Relaxed crystal structures

K2CoGaO4 (C2), relaxed in r2SCAN+U:
{"group": "C2", "cell": {"a": 9.31, "b": 5.695, "c": 9.302, "beta": 104.06}, "sites": [["K", "4c", 0.9412, 0, 0.3099], ["K", "4c", 0.434, -0.0031, 0.8145], ["Co", "4c", 0.1895, -0.0044, 0.0634], ["Ga", "4c", 0.3143, -0.0006, 0.4387], ["O", "2a", 0, 0.876, 0], ["O", "4c", 0.2625, 0.1276, 0.2507], ["O", "4c", 0.1834, 0.2492, 0.9368], ["O", "2b", 0, 0.3669, 0.5], ["O", "4c", 0.6866, 0.2485, 0.4338]]}

Cs2Co2O5 (P21), relaxed in r2SCAN+U:
{"group": "P2_1", "cell": {"a": 9.095, "b": 5.389, "c": 8.108, "beta": 106.33}, "sites": [["Cs", "2a", 0.33, 0.46, 0.3081], ["Cs", "2a", 0.8296, 0.4929, 0.3244], ["Co", "2a", 0.9748, -0.0129, 0.1095], ["Co", "2a", 0.5804, -0.0107, 0.1105], ["O", "2a", 0.7799, -0.0281, 0.119], ["O", "2a", 0.0138, 0.3057, 0.0725], ["O", "2a", 0.5236, 0.3078, 0.0707], ["O", "2a", 0.0929, 0.8818, 0.3005], ["O", "2a", 0.5586, 0.888, 0.3026]]}

Cs2CoGaO4 (C2), relaxed in r2SCAN+U:
{"group": "C2", "cell": {"a": 9.995, "b": 5.962, "c": 10.045, "beta": 107.11}, "sites": [["Cs", "4c", 0.9361, 0.0001, 0.3099], ["Cs", "4c", 0.4398, 0, 0.8147], ["Co", "4c", 0.1876, -0.0001, 0.0652], ["Ga", "4c", 0.3133, -0.0003, 0.4398], ["O", "2a", 0, 0.9272, 0], ["O", "4c", 0.2531, 0.0757, 0.2534], ["O", "4c", 0.221, 0.2501, 0.972], ["O", "2b", 0, 0.4198, 0.5], ["O", "4c", 0.711, 0.249, 0.4598]]}

K2CoAlO4 (C2), relaxed in r2SCAN+U:
{"group": "C2", "cell": {"a": 9.344, "b": 5.583, "c": 9.335, "beta": 105.71}, "sites": [["K", "4c", 0.945, 0, 0.3153], ["K", "4c", 0.4305, -0.0051, 0.8101], ["Co", "4c", 0.19, 0.992, 0.0649], ["Al", "4c", 0.3148, 0.0028, 0.44], ["O", "2a", 0, 0.8665, 0], ["O", "4c", 0.2619, 0.1146, 0.2559], ["O", "4c", 0.1804, 0.2437, 0.9345], ["O", "2b", 0, 0.4056, 0.5], ["O", "4c", 0.7044, 0.2491, 0.4477]]}

Cs3CoFeO5 (Ama2), relaxed in r2SCAN+U:
{"group": "Ama2", "cell": {"a": 5.969, "b": 20.527, "c": 7.111}, "sites": [["Co", "4b", 0.25, 0.3397, 0.133], ["Fe", "4b", 0.25, 0.6724, 0.8281], ["O", "8c", 0.498, 0.3427, -0.0165], ["O", "4b", 0.25, 0.2615, 0.2543], ["O", "4b", 0.25, 0.4088, 0.2756], ["O", "4b", 0.25, 0.617, 0.6344], ["Cs", "4b", 0.25, 0.5558, 0.2379], ["Cs", "4b", 0.25, 0.4227, 0.6811], ["Cs", "4b", 0.25, 0.7226, 0.3294]]}

K3CoFeO5 (P1), relaxed in r2SCAN+U:
{"group": "P1", "cell": {"a": 9.757, "b": 5.759, "c": 6.787, "alpha": 90.05, "beta": 111.45, "gamma": 90}, "sites": [["Co", "1a", 0.224, 0, 0.146], ["Fe", "1a", 0.8378, 0.0026, 0.0926], ["Co", "1a", 0.6344, 0.502, 0.7976], ["Fe", "1a", 0.2728, 0.5009, 0.8454], ["O", "1a", 0.0311, -0.0136, 0.1068], ["O", "1a", 0.3315, 1.0027, 0.4168], ["O", "1a", 0.8198, 1.0041, 0.344], ["O", "1a", 0.454, 0.4929, 0.813], ["O", "1a", 0.6245, 0.5022, 0.5365], ["O", "1a", 0.1145, 0.5044, 0.6056], ["O", "1a", 0.2584, 0.2498, 0.0107], ["O", "1a", 0.2671, 0.7564, 1.0116], ["O", "1a", 0.7435, 0.2593, -0.0651], ["O", "1a", 0.733, 0.7553, 0.9299], ["K", "1a", 0.4769, 0.0032, -0.0907], ["K", "1a", 0.9842, 0.5124, 0.9224], ["K", "1a", 0.328, 0.5016, 0.3879], ["K", "1a", 0.817, 0.5028, 0.3442], ["K", "1a", 0.6353, 1.0028, 0.531], ["K", "1a", 0.1039, 1.0018, 0.572]]}

Cs3CoFeO5 (Cmcm), relaxed in r2SCAN+U:
{"group": "Cmcm", "cell": {"a": 5.773, "b": 23.902, "c": 6.129}, "sites": [["Fe", "4c", 0, 0.0436, 0.25], ["Co", "4c", 0, 0.6361, 0.25], ["O", "4a", 0, 0, 0], ["O", "8g", 0.254, 0.0891, 0.25], ["O", "8f", 0, 0.6766, 0.0111], ["Cs", "4c", 0, 0.4531, 0.25], ["Cs", "4c", 0, 0.8606, 0.25], ["Cs", "4c", 0, 0.2273, 0.25]]}

Cs3CoFeO5 (P21/m), relaxed in r2SCAN+U:
{"group": "P2_1/m", "cell": {"a": 10.307, "b": 5.944, "c": 7.607, "beta": 108.72}, "sites": [["Co", "2e", 0.9565, 0.25, 0.111], ["Fe", "2e", 0.601, 0.25, 0.1226], ["O", "2e", 0.7795, 0.25, 0.0925], ["O", "2e", 0.0662, 0.25, 0.338], ["O", "2e", 0.6021, 0.25, 0.3608], ["O", "2a", 0, 0, 0], ["O", "2b", 0.5, 0, 0], ["Cs", "2e", 0.2725, 0.25, 0.0826], ["Cs", "2e", 0.4295, 0.25, 0.6212], ["Cs", "2e", 0.8881, 0.25, 0.5852]]}
